Relaxed point defects in CaBi2Ta2O9 (Cmc21)

Each is one defect in a periodic cell, named by the atoms that it adds and removes. Nearby atoms may have rearranged, and its site needn't be the most stable one. Unless it was free, the lattice is the bulk crystal's, which may come from another functional.

Bi in place of one O atom (Bi17Ca8O71Ta16, charge +4, atomic moments summing to 0.7 μB), loosely relaxed in r2SCAN:
112
Lattice="0 0 -10.9812 0 -10.8693 -5.4906 -12.5506 2.7173 -5.4906" pbc="T T T"
O -10.942 -8.32 -20.662
Ta -10.775 -6.738 -19.425
O -10.301 -5.209 -18.358
O -6.531 -8.102 -17.972
O -10.976 -7.933 -17.931
O -10.993 -2.533 -17.93
O -12.51 -4.492 -16.848
O -8.65 -3.583 -16.744
Ta -10.487 -4.09 -16.646
Ca -12.538 -1.39 -16.471
Bi -4.938 -9.706 -16.237
Bi -7.669 -7.003 -15.988
O -2.172 -8.442 -15.635
O -10.339 -5.7 -15.601
O -10.379 -0.262 -15.604
O -11.017 -8.329 -15.173
O -10.949 -2.903 -15.161
O -6.261 -8.263 -15.043
O -6.273 -5.499 -15.043
O -6.256 -2.751 -14.997
O -0.019 -8.998 -14.145
O -12.534 -6.349 -14.062
O -3.942 -9.896 -14.004
O -3.902 -4.507 -13.984
Ta -2.124 -9.5 -13.909
O -8.644 -7.216 -13.949
Ta -10.553 -6.775 -13.893
Ta -2.075 -4.041 -13.894
O -8.609 -1.655 -13.914
Ta -10.479 -1.355 -13.887
Ca -0.024 -6.645 -13.693
Ca -12.529 -4.024 -13.731
Bi -4.893 -6.654 -13.595
Bi -7.514 -3.908 -13.559
Bi -4.896 -1.276 -13.47
Bi -7.636 1.056 -13.495
O -2.135 -7.864 -12.903
O -2.194 -2.418 -12.86
O -10.417 0.292 -12.871
O -10.364 -5.171 -12.843
O -6.231 -8.137 -12.398
O -11.009 -7.943 -12.421
O -6.247 -5.405 -12.411
O -1.555 -5.219 -12.424
O -10.971 -2.53 -12.414
O -6.215 -2.699 -12.252
O -6.234 -0.015 -12.232
Bi -7.652 -6.953 -11.36
O -3.886 -6.404 -11.303
O -12.534 -4.52 -11.325
O -0.016 -1.748 -11.316
Ta -2.056 -6.799 -11.17
Ta -10.423 -4.083 -11.151
O -8.615 -3.649 -11.229
O -3.883 -0.895 -11.217
Ta -2.042 -1.368 -11.145
Ta -10.505 1.341 -11.14
O -8.675 1.72 -11.104
Ca -12.543 -1.363 -10.982
Ca -0.017 -9.537 -10.939
Bi -5.06 -4.317 -10.77
Bi -7.486 -1.537 -10.778
Bi -5.044 -9.63 -10.714
O -2.16 -8.425 -10.137
O -10.259 -5.713 -10.083
O -2.176 -2.974 -10.099
O -10.443 -0.295 -10.136
O -6.436 -5.657 -9.774
O -1.54 -5.629 -9.696
O -10.971 -2.925 -9.675
O -1.536 -0.157 -9.679
O -6.881 -8.233 -9.614
O -6.225 -2.776 -9.486
O -6.201 -0.102 -9.508
O -0.001 -3.674 -8.584
O -3.913 -9.918 -8.457
O -3.844 -4.609 -8.482
Ta -2.087 -9.5 -8.426
Ta -2.002 -4.054 -8.411
O -8.638 -1.674 -8.406
Ta -10.531 -1.341 -8.424
Bi -7.669 -6.715 -8.23
Ca -0.006 -1.363 -8.241
Bi -7.519 1.318 -8.089
Bi -7.604 -3.645 -7.956
Bi -4.919 -1.209 -7.973
Bi -4.566 -6.581 -7.828
O -2.184 -7.832 -7.415
O -2.214 -2.437 -7.371
O -10.497 0.277 -7.405
O -1.523 0.226 -6.975
O -6.115 -5.328 -6.889
O -1.518 -5.236 -6.934
O -6.236 -2.571 -6.705
O -6.239 0.074 -6.747
O -8.687 1.709 -5.969
O -0.034 -1.739 -5.857
O -3.84 -6.377 -5.798
Ta -2.049 -1.342 -5.666
O -3.867 -0.75 -5.732
Ta -10.497 1.327 -5.7
Ca -0.042 -9.57 -5.577
Ta -1.936 -6.819 -5.647
Bi -5.004 -4.195 -5.274
Bi -7.567 -1.476 -5.236
O -2.204 -2.94 -4.615
O -1.576 -5.617 -4.192
O -1.544 -0.161 -4.191
O -6.266 -0.058 -3.954
O -0.029 -3.691 -3.114
Ca -0.024 -1.337 -2.748
O -1.569 0.206 -1.46

Bi in place of one O atom (Bi17Ca8O71Ta16, charge +6, atomic moments summing to 0.9 μB), loosely relaxed in r2SCAN:
112
Lattice="0 0 -10.9812 0 -10.8693 -5.4906 -12.5506 2.7173 -5.4906" pbc="T T T"
O -10.864 -8.282 -20.638
Ta -10.804 -6.668 -19.422
O -10.328 -5.147 -18.361
O -6.428 -8.187 -18.315
O -10.924 -7.893 -17.944
O -10.998 -2.496 -17.912
O -12.521 -4.467 -16.837
O -12.531 0.998 -16.766
O -8.66 -3.561 -16.737
Ta -10.505 -4.067 -16.629
Bi -4.919 -9.729 -16.223
Bi -7.708 -6.992 -15.935
O -2.181 -8.432 -15.621
O -10.328 -5.679 -15.6
O -10.361 -0.24 -15.582
O -10.982 -8.31 -15.18
O -6.273 -8.286 -15.076
O -10.957 -2.885 -15.145
O -6.304 -5.511 -15.037
O -6.224 -2.745 -14.984
O -0.022 -8.965 -14.139
O -12.524 -6.343 -14.062
O -3.916 -4.475 -14.074
O -3.953 -9.925 -13.992
O -8.631 -7.177 -13.956
Ta -2.144 -9.5 -13.907
Ta -10.576 -6.751 -13.888
Ta -2.075 -4.027 -13.898
O -8.602 -1.637 -13.887
Ta -10.491 -1.354 -13.871
Ca -0.026 -6.604 -13.685
Ca -12.542 -4.01 -13.718
Ca -12.538 1.366 -13.741
Bi -4.889 -6.676 -13.556
Bi -7.522 -3.873 -13.544
Bi -4.886 -1.298 -13.459
Bi -7.686 0.934 -13.453
O -2.151 -7.867 -12.896
O -10.424 0.3 -12.867
O -10.364 -5.159 -12.831
O -2.179 -2.417 -12.843
O -6.251 -8.116 -12.405
O -10.978 -7.923 -12.409
O -6.245 -5.384 -12.395
O -1.578 -5.207 -12.432
O -10.963 -2.522 -12.395
O -6.196 -2.705 -12.233
O -6.226 -0.044 -12.201
Bi -7.738 -6.898 -11.479
O -3.892 -6.386 -11.324
O -12.527 -4.507 -11.298
Ta -2.058 -6.797 -11.169
O -8.6 -3.663 -11.242
O -3.882 -0.905 -11.177
O -8.64 1.719 -11.207
Ta -10.418 -4.067 -11.139
Ta -2.046 -1.357 -11.133
Ta -10.485 1.359 -11.144
Ca -0.008 -4.102 -10.967
Ca -12.536 -1.349 -10.986
Ca -0.009 -9.526 -10.948
Bi -7.478 -1.554 -10.779
Bi -4.971 -9.727 -10.726
Bi -5.078 -4.36 -10.724
O -2.168 -8.416 -10.128
O -10.211 -5.702 -10.069
O -2.16 -2.968 -10.093
O -10.42 -0.257 -10.116
O -6.393 -5.919 -9.773
O -7.341 -8.354 -9.744
O -1.563 -5.622 -9.69
O -10.937 -2.901 -9.658
O -1.52 -0.137 -9.682
O -6.278 -2.837 -9.471
O -6.189 -0.138 -9.492
O 0 -3.673 -8.569
O -3.895 -9.94 -8.477
O -3.859 -4.602 -8.461
Ta -2.08 -9.509 -8.429
Ta -2.009 -4.047 -8.402
O -8.634 -1.633 -8.351
Ta -10.545 -1.307 -8.406
Bi -7.615 -6.674 -8.211
Bi -7.477 1.283 -8.079
Bi -4.922 -1.273 -7.986
Bi -4.459 -6.64 -7.867
Bi -7.718 -3.577 -7.928
O -2.166 -7.845 -7.399
O -2.211 -2.425 -7.367
O -10.483 0.314 -7.383
O -6.215 -5.502 -7.028
O -1.507 0.237 -6.98
O -1.524 -5.236 -6.93
O -6.267 -2.612 -6.71
O -6.212 0.041 -6.746
O -8.646 1.714 -5.961
O -0.011 -1.712 -5.864
O -3.848 -6.378 -5.812
Ta -2.013 -1.334 -5.676
O -3.853 -0.732 -5.719
Ta -10.523 1.333 -5.667
Ca -0.052 -9.556 -5.59
Ta -1.933 -6.81 -5.631
Bi -5.01 -4.235 -5.224
Bi -7.551 -1.467 -5.225
O -2.185 -2.921 -4.621
O -1.572 -5.599 -4.189
O -1.519 -0.147 -4.198
O -6.247 -0.061 -3.934
O -0.025 -3.674 -3.111
Ca -0.01 -1.319 -2.749
O -1.559 0.195 -1.462

Bi in place of one Ca atom (Bi17Ca7O72Ta16, charge +1), loosely relaxed in r2SCAN:
112
Lattice="0 0 -10.9812 0 -10.8693 -5.4906 -12.5506 2.7173 -5.4906" pbc="T T T"
O -10.992 -8.341 -20.684
O -12.547 -6.364 -19.649
Ta -10.45 -6.783 -19.384
O -10.382 -5.142 -18.4
O -11 -7.937 -17.933
O -11 -2.513 -17.925
O -6.272 -8.094 -17.765
O -12.548 -4.497 -16.859
Ta -10.498 -4.078 -16.665
O -8.663 -3.658 -16.739
Bi -5.013 -9.654 -16.269
Bi -7.546 -6.941 -16.262
O -2.153 -8.446 -15.654
O -10.391 -5.718 -15.645
O -10.388 -0.297 -15.641
O -10.991 -8.348 -15.189
O -10.995 -2.922 -15.178
O -6.273 -8.22 -15.024
O -6.282 -5.495 -15.015
O -6.274 -2.782 -15.017
O -3.915 -9.911 -13.961
O -8.646 -7.202 -13.99
O -3.891 -4.492 -13.985
O -8.66 -1.775 -13.978
Ta -2.1 -9.501 -13.894
Ta -10.474 -6.777 -13.94
Ta -2.058 -4.071 -13.923
Ta -10.49 -1.347 -13.916
Ca 0 -6.747 -13.73
Bi -4.996 -6.643 -13.514
Bi -7.533 -3.936 -13.525
Bi -4.999 -1.219 -13.515
Bi -7.543 1.491 -13.513
O -2.159 -7.86 -12.909
O -10.384 -5.151 -12.891
O -2.167 -2.431 -12.9
O -10.39 0.292 -12.906
O -10.963 -7.96 -12.446
O -1.549 -5.229 -12.435
O -10.991 -2.526 -12.426
O -6.271 -8.086 -12.278
O -6.271 -5.37 -12.272
O -6.27 -2.652 -12.273
O -6.274 0.063 -12.272
O 0 -1.762 -11.356
O -12.549 0.95 -11.366
O -8.662 1.775 -11.254
Ta -2.052 -6.795 -11.176
O -3.885 -6.377 -11.249
Ta -10.45 -4.066 -11.184
O -8.629 -3.674 -11.212
Ta -2.074 -1.396 -11.185
O -3.901 -0.959 -11.23
Ta -10.493 1.339 -11.175
Ca 0 -9.543 -10.969
Ca 0.001 -4.103 -10.978
Bi -12.547 -6.777 -10.944
Bi -5.001 -9.662 -10.766
Bi -7.537 -6.944 -10.784
Bi -5 -4.219 -10.766
Bi -7.536 -1.5 -10.762
O -2.157 -8.435 -10.155
O -10.399 -5.731 -10.166
O -2.161 -3.013 -10.15
O -10.387 -0.285 -10.151
O -1.552 -5.639 -9.688
O -10.987 -2.922 -9.695
O -1.559 -0.188 -9.702
O -6.273 -8.218 -9.529
O -6.277 -5.504 -9.535
O -6.269 -2.782 -9.519
O -6.277 -0.064 -9.526
O 0.001 -9.102 -8.59
O 0.001 -3.671 -8.602
O -3.901 -9.923 -8.505
O -8.635 -7.198 -8.48
O -3.889 -4.496 -8.488
O -8.658 -1.776 -8.49
Ta -2.072 -9.494 -8.448
Ta -2.059 -4.066 -8.426
Ta -10.491 -1.354 -8.432
Ca 0.001 -6.768 -8.241
Ca 0 -1.337 -8.243
Bi -5.018 -6.653 -8.042
Bi -7.555 -3.929 -8.017
Bi -5.011 -1.227 -8.015
Bi -7.541 1.499 -8.028
O -2.17 -7.869 -7.399
O -2.16 -2.426 -7.414
O -10.385 0.286 -7.41
O -1.547 0.214 -6.952
O -1.558 -5.243 -6.936
O -6.278 -5.371 -6.785
O -6.28 -2.651 -6.776
O -6.281 0.061 -6.779
O -0.001 -7.223 -5.857
O -3.887 -0.944 -5.757
Ta -2.101 -6.783 -5.694
O -3.92 -6.387 -5.721
Ta -2.056 -1.377 -5.684
Ta -10.475 1.321 -5.694
O -8.648 1.757 -5.737
Ca 0 -4.1 -5.492
Bi -5.013 -4.215 -5.278
Bi -7.555 -1.5 -5.273
O -2.159 -3.002 -4.661
O -1.562 -5.639 -4.205
O -1.555 -0.196 -4.209
O -6.277 -0.07 -4.034
O 0.001 -3.665 -3.128
Ca 0.001 -1.33 -2.756
O -1.586 0.192 -1.465

Bi in place of one Ta atom (Bi17Ca8O72Ta15, charge -2), loosely relaxed in r2SCAN:
112
Lattice="0 0 -10.9812 0 -10.8693 -5.4906 -12.5506 2.7173 -5.4906" pbc="T T T"
Bi -10.341 -6.785 -19.357
Ca -12.536 -4.007 -19.192
O -10.326 -4.753 -18.457
O -11.031 -2.389 -17.863
O -11.239 -8.11 -17.768
O -6.17 -8.114 -17.716
Ta -10.475 -4.073 -16.683
O -8.636 -3.634 -16.615
Bi -7.495 -6.943 -16.277
Bi -4.957 -9.683 -16.213
O -2.297 -8.449 -15.664
O -10.411 -5.763 -15.729
O -10.38 -0.322 -15.68
O -11.051 -2.899 -15.182
O -11.128 2.372 -15.247
O -10.98 -8.391 -15.125
O -6.259 -8.227 -15.007
O -6.256 -5.516 -15.02
O -6.271 -2.793 -14.989
O -0.162 -8.979 -14.155
O -3.916 -9.97 -14.006
O -8.646 -7.169 -14.004
O -3.904 -4.516 -13.973
O -8.669 -1.787 -13.98
Ta -2.053 -9.489 -13.897
Ta -10.485 -6.776 -13.939
Ta -2.067 -4.065 -13.912
Ta -10.506 -1.351 -13.942
Bi -4.981 -6.643 -13.491
Bi -7.555 -3.938 -13.502
Bi -4.977 -1.214 -13.488
Bi -7.48 1.561 -13.515
O -10.407 -5.085 -13.01
O -2.277 -7.866 -12.869
O -2.205 -2.424 -12.925
O -10.405 0.266 -12.897
O -11.045 -2.508 -12.467
O -10.975 -7.927 -12.444
O -1.576 -5.233 -12.424
O -6.23 -8.107 -12.265
O -6.244 -5.341 -12.279
O -6.287 -2.644 -12.262
O -6.246 0.048 -12.244
O -0.031 -7.212 -11.362
O -0.028 -1.829 -11.449
O -8.668 -3.616 -11.289
O -3.874 -0.962 -11.251
O -8.68 1.799 -11.286
Ta -2.067 -6.812 -11.166
O -3.898 -6.342 -11.215
Ta -10.497 -4.086 -11.213
Ta -2.027 -1.383 -11.169
Ta -10.511 1.349 -11.171
Ca -0.037 -9.54 -10.952
Ca -0.023 -4.115 -10.961
Ca -12.548 -1.438 -10.967
Ca -12.502 -6.835 -10.944
Bi -4.946 -9.69 -10.79
Bi -4.989 -4.197 -10.77
Bi -7.553 -1.495 -10.779
Bi -7.507 -6.951 -10.667
O -10.333 -5.763 -10.403
O -2.167 -3.014 -10.162
O -10.415 -0.331 -10.16
O -2.187 -8.439 -10.135
O -1.573 -5.638 -9.677
O -11.002 -2.94 -9.702
O -1.564 -0.22 -9.685
O -6.126 -8.257 -9.549
O -6.229 -5.471 -9.531
O -6.299 -2.783 -9.528
O -6.292 -0.071 -9.506
O -0.011 -9.095 -8.623
O -0.021 -3.632 -8.623
O -3.875 -9.962 -8.468
O -8.179 -7.172 -8.461
O -3.894 -4.466 -8.481
O -8.672 -1.808 -8.466
Ta -2.051 -9.505 -8.406
Ta -2.051 -4.063 -8.415
Ta -10.499 -1.349 -8.429
Ca -12.544 1.372 -8.264
Ca -0.005 -6.763 -8.249
Ca -0.017 -1.33 -8.188
Bi -4.975 -6.619 -8.003
Bi -7.562 -3.925 -7.998
Bi -4.995 -1.215 -8.01
Bi -7.522 1.516 -8.003
O -10.383 0.32 -7.473
O -2.192 -7.854 -7.42
O -2.18 -2.413 -7.422
O -1.559 -5.222 -6.943
O -1.6 0.202 -6.923
O -6.258 -5.358 -6.762
O -6.288 -2.644 -6.762
O -6.271 0.065 -6.781
O -0.031 -7.217 -5.885
O -3.883 -6.326 -5.775
O -0.072 -1.883 -5.786
O -3.911 -1.003 -5.758
Ta -2.062 -6.832 -5.671
Ta -2.058 -1.411 -5.668
Ta -10.489 1.326 -5.709
O -8.652 1.769 -5.708
Bi -4.986 -4.212 -5.256
Bi -7.547 -1.509 -5.236
O -2.248 -3.046 -4.661
O -1.569 -5.664 -4.19
O -1.578 -0.213 -4.195
O -6.223 -0.086 -4.045
O -0.036 -3.681 -3.134
O -1.532 0.215 -1.438

Bi in place of one Ta atom (Bi17Ca8O72Ta15, charge -1, atomic moments summing to 0.9 μB), loosely relaxed in r2SCAN:
112
Lattice="0 0 -10.9812 0 -10.8693 -5.4906 -12.5506 2.7173 -5.4906" pbc="T T T"
Bi -10.413 -6.787 -19.389
Ca -12.544 -4.001 -19.195
O -10.348 -4.845 -18.459
O -11.021 -2.435 -17.884
O -11.19 -8.06 -17.806
O -6.212 -8.106 -17.736
Ta -10.483 -4.081 -16.671
O -8.646 -3.643 -16.641
Bi -7.511 -6.937 -16.268
Bi -4.966 -9.675 -16.228
O -2.235 -8.445 -15.651
O -10.41 -5.755 -15.709
O -10.381 -0.317 -15.674
O -11.035 -2.909 -15.182
O -11.103 2.401 -15.227
O -10.984 -8.384 -15.14
O -6.263 -8.227 -15.011
O -6.258 -5.513 -15.018
O -6.27 -2.791 -14.996
O -0.083 -9.003 -14.141
O -3.897 -9.954 -13.997
O -8.65 -7.179 -13.996
O -3.9 -4.51 -13.975
O -8.667 -1.785 -13.982
Ta -2.055 -9.496 -13.905
Ta -10.487 -6.781 -13.932
Ta -2.063 -4.063 -13.911
Ta -10.503 -1.347 -13.937
Bi -4.976 -6.64 -13.492
Bi -7.553 -3.936 -13.504
Bi -4.977 -1.217 -13.49
Bi -7.505 1.522 -13.51
O -10.403 -5.101 -12.983
O -2.23 -7.866 -12.883
O -2.193 -2.424 -12.916
O -10.401 0.273 -12.898
O -11.031 -2.509 -12.458
O -10.981 -7.936 -12.443
O -1.57 -5.23 -12.426
O -6.248 -8.097 -12.266
O -6.253 -5.353 -12.272
O -6.281 -2.646 -12.262
O -6.255 0.054 -12.25
O -0.025 -7.212 -11.357
O -0.02 -1.812 -11.422
O -8.666 -3.627 -11.277
O -8.679 1.79 -11.273
Ta -2.062 -6.812 -11.167
O -3.896 -6.357 -11.229
Ta -10.496 -4.081 -11.21
Ta -2.034 -1.379 -11.169
O -3.878 -0.952 -11.248
Ta -10.504 1.342 -11.166
Ca -12.521 -6.831 -10.972
Ca -0.016 -4.114 -10.968
Ca -0.037 -9.539 -10.949
Bi -4.969 -9.677 -10.77
Bi -4.985 -4.21 -10.762
Bi -7.55 -1.502 -10.771
Bi -7.521 -6.939 -10.718
O -10.339 -5.766 -10.36
O -2.166 -3.008 -10.155
O -10.404 -0.321 -10.159
O -2.182 -8.439 -10.138
O -1.57 -5.637 -9.682
O -10.999 -2.935 -9.702
O -1.556 -0.211 -9.687
O -6.199 -8.24 -9.533
O -6.245 -5.486 -9.526
O -6.289 -2.787 -9.523
O -6.28 -0.069 -9.509
O -0.01 -9.097 -8.616
O -0.014 -3.643 -8.622
O -3.886 -9.948 -8.469
O -3.893 -4.479 -8.483
O -8.669 -1.803 -8.47
Ta -2.057 -9.504 -8.409
O -8.304 -7.152 -8.444
Ta -2.053 -4.066 -8.418
Ta -10.495 -1.356 -8.43
Ca -0.006 -6.765 -8.247
Ca -0.02 -1.34 -8.199
Bi -4.969 -6.632 -8.004
Bi -7.554 -3.935 -8.005
Bi -4.994 -1.22 -8.002
Bi -7.526 1.508 -8.016
O -10.385 0.308 -7.456
O -2.182 -7.857 -7.416
O -2.174 -2.419 -7.416
O -1.555 -5.223 -6.943
O -1.582 0.205 -6.932
O -6.258 -5.366 -6.766
O -6.283 -2.649 -6.764
O -6.269 0.07 -6.778
O -0.022 -7.211 -5.884
O -3.883 -6.347 -5.772
O -0.047 -1.843 -5.81
O -3.904 -0.973 -5.759
Ta -2.054 -6.822 -5.675
Ta -2.059 -1.397 -5.672
Ta -10.488 1.323 -5.712
O -8.66 1.777 -5.713
Ca 0 -4.137 -5.482
Bi -4.982 -4.218 -5.259
Bi -7.554 -1.516 -5.245
O -2.223 -3.027 -4.659
O -1.566 -5.65 -4.195
O -1.575 -0.208 -4.195
O -6.245 -0.079 -4.033
O -0.025 -3.676 -3.131
Ca 0.001 -1.341 -2.766
O -1.541 0.212 -1.442

One Ca vacancy (Bi36Ca17O162Ta36, charge -2), relaxed in r2SCAN:
251
Lattice="12.5506 8.152 0 12.5506 -8.152 0 0 0 -16.4717" pbc="T T T"
Bi 7.566 -1.52 -16.244
Bi 17.536 -1.519 -16.244
Bi 4.972 1.201 -16.209
Bi 20.13 1.201 -16.209
Bi 7.551 3.931 -16.242
Bi 17.551 3.931 -16.242
O 10.382 -0.294 -15.651
O 14.72 -0.293 -15.651
O 10.391 5.137 -15.656
O 14.71 5.137 -15.656
O 10.285 -5.68 -15.589
O 14.815 -5.679 -15.588
O 10.988 -2.918 -15.17
O 14.113 -2.917 -15.171
O 11.006 2.505 -15.192
O 14.096 2.505 -15.192
O 1.616 -0.267 -15.104
O 23.485 -0.267 -15.104
O 6.287 -2.794 -15.013
O 18.815 -2.794 -15.013
O 6.268 -0.07 -14.996
O 18.834 -0.071 -14.996
O 6.275 2.648 -15.001
O 18.826 2.648 -15.001
O 12.551 -0.937 -14.108
O 12.551 4.494 -14.107
Ta 10.541 -6.79 -13.964
Ta 14.561 -6.789 -13.964
O 12.551 -6.394 -13.984
O 8.658 -1.777 -13.979
O 16.443 -1.777 -13.979
O 3.876 0.92 -13.965
O 21.225 0.92 -13.965
O 8.663 3.645 -13.994
O 16.439 3.644 -13.993
Ta 10.497 -1.356 -13.927
Ta 14.605 -1.356 -13.927
Ta 10.495 4.095 -13.944
Ta 14.607 4.096 -13.944
Ca 12.551 -4.062 -13.736
Ca 12.551 1.39 -13.734
Ca 12.551 6.832 -13.721
Bi 7.556 -3.93 -13.496
Bi 17.546 -3.93 -13.496
Bi 4.975 -1.192 -13.498
Bi 20.126 -1.192 -13.499
Bi 7.55 1.503 -13.501
Bi 17.551 1.503 -13.5
O 10.386 -5.157 -12.885
O 14.715 -5.157 -12.885
O 10.386 0.288 -12.909
O 14.715 0.288 -12.909
O 10.379 5.71 -12.895
O 14.722 5.711 -12.895
O 10.999 2.917 -12.451
O 14.102 2.917 -12.451
O 10.999 -2.512 -12.436
O 14.102 -2.512 -12.437
O 1.566 0.193 -12.417
O 23.535 0.193 -12.417
O 6.274 -2.654 -12.261
O 18.827 -2.654 -12.261
O 6.269 0.066 -12.258
O 18.833 0.066 -12.258
O 6.276 2.781 -12.261
O 18.826 2.782 -12.261
O 12.551 -4.486 -11.353
O 12.551 0.936 -11.369
O 12.551 6.368 -11.359
Ta 10.492 -4.101 -11.19
Ta 14.609 -4.101 -11.19
O 16.442 -3.65 -11.237
O 8.66 -3.65 -11.236
O 3.896 -0.946 -11.23
O 21.206 -0.945 -11.229
Ta 10.496 1.346 -11.189
Ta 14.605 1.346 -11.189
O 8.662 1.779 -11.245
O 16.44 1.778 -11.246
Ta 10.495 6.79 -11.184
Ta 14.606 6.791 -11.184
Ca 12.551 -6.823 -11.016
Ca 12.551 -1.397 -10.986
Ca 12.551 4.043 -10.998
Bi 7.547 -1.51 -10.756
Bi 17.555 -1.51 -10.756
Bi 4.993 1.209 -10.755
Bi 20.108 1.209 -10.755
Bi 7.55 3.928 -10.754
Bi 17.551 3.929 -10.754
O 10.383 -5.723 -10.151
O 14.718 -5.722 -10.151
O 10.388 -0.287 -10.164
O 14.714 -0.286 -10.164
O 10.389 5.145 -10.159
O 14.713 5.145 -10.159
O 10.997 -2.92 -9.698
O 14.105 -2.919 -9.698
O 1.55 -0.207 -9.687
O 23.552 -0.208 -9.687
O 11.002 2.513 -9.703
O 14.099 2.513 -9.703
O 6.275 -2.786 -9.514
O 18.827 -2.786 -9.514
O 6.27 -0.068 -9.515
O 18.832 -0.068 -9.515
O 6.274 2.649 -9.518
O 18.828 2.649 -9.518
O 12.551 -6.373 -8.626
O 12.551 -0.94 -8.625
O 12.551 4.491 -8.625
O 8.66 -1.777 -8.5
O 16.442 -1.778 -8.499
O 3.884 0.935 -8.496
O 21.217 0.936 -8.496
O 8.663 3.65 -8.502
O 16.438 3.649 -8.502
Ta 10.501 -6.785 -8.433
Ta 14.601 -6.784 -8.433
Ta 10.497 -1.354 -8.437
Ta 14.605 -1.353 -8.437
Ta 10.496 4.088 -8.441
Ta 14.605 4.089 -8.441
Ca 12.551 -4.042 -8.248
Ca 12.551 1.387 -8.25
Ca 12.551 6.816 -8.247
Bi 7.554 -3.925 -8.001
Bi 17.547 -3.925 -8
Bi 4.994 -1.207 -8.001
Bi 20.107 -1.207 -8.002
Bi 7.544 1.505 -7.999
Bi 17.557 1.506 -7.998
O 10.389 -5.15 -7.412
O 14.713 -5.15 -7.412
O 10.387 0.289 -7.424
O 14.715 0.289 -7.424
O 10.385 5.719 -7.416
O 14.716 5.719 -7.416
O 11 -2.514 -6.955
O 14.102 -2.514 -6.955
O 1.546 0.198 -6.953
O 23.556 0.198 -6.953
O 11.002 2.918 -6.958
O 14.099 2.918 -6.958
O 6.274 -2.647 -6.77
O 18.827 -2.647 -6.77
O 6.264 0.072 -6.765
O 18.838 0.072 -6.765
O 6.273 2.791 -6.77
O 18.828 2.791 -6.77
O 12.551 -4.493 -5.884
O 12.551 0.934 -5.889
O 12.551 6.358 -5.888
O 8.666 -3.65 -5.757
O 16.436 -3.651 -5.758
O 3.881 -0.94 -5.755
O 21.22 -0.939 -5.754
O 8.662 1.777 -5.76
O 16.44 1.776 -5.761
Ta 10.497 -4.103 -5.678
Ta 14.605 -4.103 -5.678
Ta 10.497 1.341 -5.693
Ta 14.604 1.342 -5.693
Ta 10.503 6.776 -5.684
Ta 14.598 6.776 -5.683
Ca 12.551 -6.825 -5.503
Ca 12.551 -1.395 -5.502
Ca 12.551 4.032 -5.495
Bi 7.543 -1.505 -5.246
Bi 17.559 -1.505 -5.246
Bi 4.974 1.21 -5.238
Bi 20.127 1.211 -5.238
Bi 7.547 3.925 -5.249
Bi 17.555 3.926 -5.249
O 10.385 -5.723 -4.666
O 14.718 -5.723 -4.666
O 10.387 -0.292 -4.683
O 14.715 -0.292 -4.683
O 10.386 5.141 -4.668
O 14.715 5.141 -4.668
O 11.005 -2.922 -4.206
O 14.097 -2.922 -4.206
O 1.539 -0.208 -4.216
O 23.563 -0.208 -4.216
O 11.004 2.506 -4.214
O 14.098 2.507 -4.214
O 6.276 -2.791 -4.02
O 18.826 -2.791 -4.02
O 6.257 -0.071 -4.016
O 18.845 -0.071 -4.016
O 6.27 2.641 -4.024
O 18.831 2.641 -4.024
O 12.551 -6.378 -3.18
O 12.551 -0.927 -3.148
O 12.551 4.489 -3.135
O 8.659 -1.77 -3.021
O 16.442 -1.771 -3.02
O 3.868 0.946 -3.023
O 21.233 0.948 -3.022
O 8.664 3.64 -3.013
O 16.438 3.64 -3.012
Ta 10.535 -6.797 -2.902
Ta 14.566 -6.796 -2.902
Ta 10.5 -1.349 -2.941
Ta 14.601 -1.349 -2.941
Ta 10.496 4.09 -2.933
Ta 14.605 4.09 -2.933
Ca 12.551 1.39 -2.756
Ca 12.551 -4.053 -2.737
Ca 12.551 6.822 -2.728
Bi 7.575 -3.916 -2.494
Bi 17.527 -3.916 -2.494
Bi 4.968 -1.197 -2.487
Bi 20.133 -1.197 -2.487
Bi 7.535 1.506 -2.506
Bi 17.566 1.506 -2.505
O 10.411 -5.142 -1.921
O 14.692 -5.142 -1.92
O 10.381 0.294 -1.934
O 14.72 0.294 -1.934
O 10.385 5.688 -1.901
O 14.716 5.688 -1.901
O 10.989 -2.491 -1.469
O 14.112 -2.491 -1.469
O 1.595 0.134 -1.503
O 23.506 0.134 -1.503
O 11.009 2.905 -1.464
O 14.092 2.905 -1.464
O 6.278 -2.641 -1.277
O 18.824 -2.641 -1.277
O 6.255 0.076 -1.27
O 18.846 0.076 -1.27
O 6.269 2.796 -1.275
O 18.833 2.796 -1.274
O 12.55 -4.351 -0.358
O 12.551 0.918 -0.389
O 12.55 6.352 -0.371
O 8.698 -3.613 -0.306
O 16.404 -3.613 -0.306
O 3.877 -0.937 -0.261
O 21.225 -0.936 -0.26
O 8.665 1.779 -0.261
O 16.436 1.778 -0.262
Ta 10.538 -4.132 -0.186
Ta 14.564 -4.13 -0.186
Ta 10.499 1.337 -0.203
Ta 14.602 1.337 -0.202
Ta 10.534 6.826 -0.174
Ta 14.567 6.827 -0.173
Ca 12.551 -1.427 -0.003
Ca 12.551 4.043 -0.01
